Relaxed structures: In0.1875Al0.8125As/AlAs on In0.1875Al0.8125As(001)

Each layer is strained to the substrate's lattice, and an alloy is one quasirandom cell.

A superlattice of the two layers (Al44As48In4), relaxed in r2SCAN:
96
Lattice="8.1232 0 0 0 8.1232 0 0 0 33.9843" pbc="T T T"
Al 4.062 0 0.707
Al 0 4.062 0.748
Al 4.062 4.062 0.709
In 0 0 0.754
As 2.055 4.062 2.141
As 6.068 4.062 2.141
As 2.155 0 2.225
As 5.969 0 2.225
Al 2.085 2.047 3.576
Al 6.038 2.047 3.576
Al 2.085 6.076 3.576
Al 6.038 6.076 3.576
As 0 2.031 4.855
As 0 6.092 4.855
As 4.062 2.041 5.066
As 4.062 6.082 5.066
In 0 0 6.476
Al 4.062 0 6.484
In 0 4.062 6.476
Al 4.062 4.062 6.477
As 2.129 0 7.998
As 5.994 0 7.998
As 2.141 4.062 7.977
As 5.982 4.062 7.977
Al 2.079 2.044 9.375
Al 6.044 2.044 9.375
Al 2.079 6.079 9.375
Al 6.044 6.079 9.375
As 0 2.126 10.688
As 0 5.997 10.688
As 4.062 2.03 10.845
As 4.062 6.094 10.845
In 0 0 12.206
Al 4.062 0 12.247
Al 0 4.062 12.195
Al 4.062 4.062 12.243
As 2.02 4.062 13.631
As 6.103 4.062 13.631
As 2.119 0 13.727
As 6.004 0 13.727
Al 2.039 2.052 15.072
Al 6.085 2.052 15.072
Al 2.039 6.072 15.072
Al 6.085 6.072 15.072
As 0 2.035 16.461
As 4.062 2.052 16.484
As 0 6.089 16.461
As 4.062 6.071 16.484
Al 0 0 17.861
Al 4.062 0 17.86
Al 0 4.062 17.869
Al 4.062 4.062 17.896
As 2.029 0 19.263
As 6.094 0 19.263
As 2.023 4.062 19.279
As 6.1 4.062 19.279
Al 2.028 2.028 20.672
Al 6.096 2.028 20.672
Al 2.028 6.095 20.672
Al 6.096 6.095 20.672
As 0 2.029 22.074
As 4.062 2.03 22.069
As 0 6.094 22.074
As 4.062 6.093 22.069
Al 0 0 23.473
Al 4.062 0 23.47
Al 0 4.062 23.473
Al 4.062 4.062 23.47
As 2.03 0 24.869
As 6.093 0 24.869
As 2.031 4.062 24.873
As 6.092 4.062 24.873
Al 2.03 2.028 26.27
Al 6.094 2.028 26.27
Al 2.03 6.095 26.27
Al 6.094 6.095 26.27
As 0 2.028 27.674
As 4.062 2.021 27.665
As 0 6.096 27.674
As 4.062 6.102 27.665
Al 4.062 4.062 29.043
Al 0 0 29.081
Al 4.062 0 29.081
Al 0 4.062 29.069
As 2.046 4.062 30.448
As 6.077 4.062 30.448
As 2.029 0 30.487
As 6.094 0 30.487
Al 2.044 2.048 31.867
Al 6.079 2.048 31.867
Al 2.044 6.075 31.867
Al 6.079 6.075 31.867
As 0 2.132 33.228
As 0 5.991 33.228
As 4.062 2.032 33.288
As 4.062 6.091 33.288
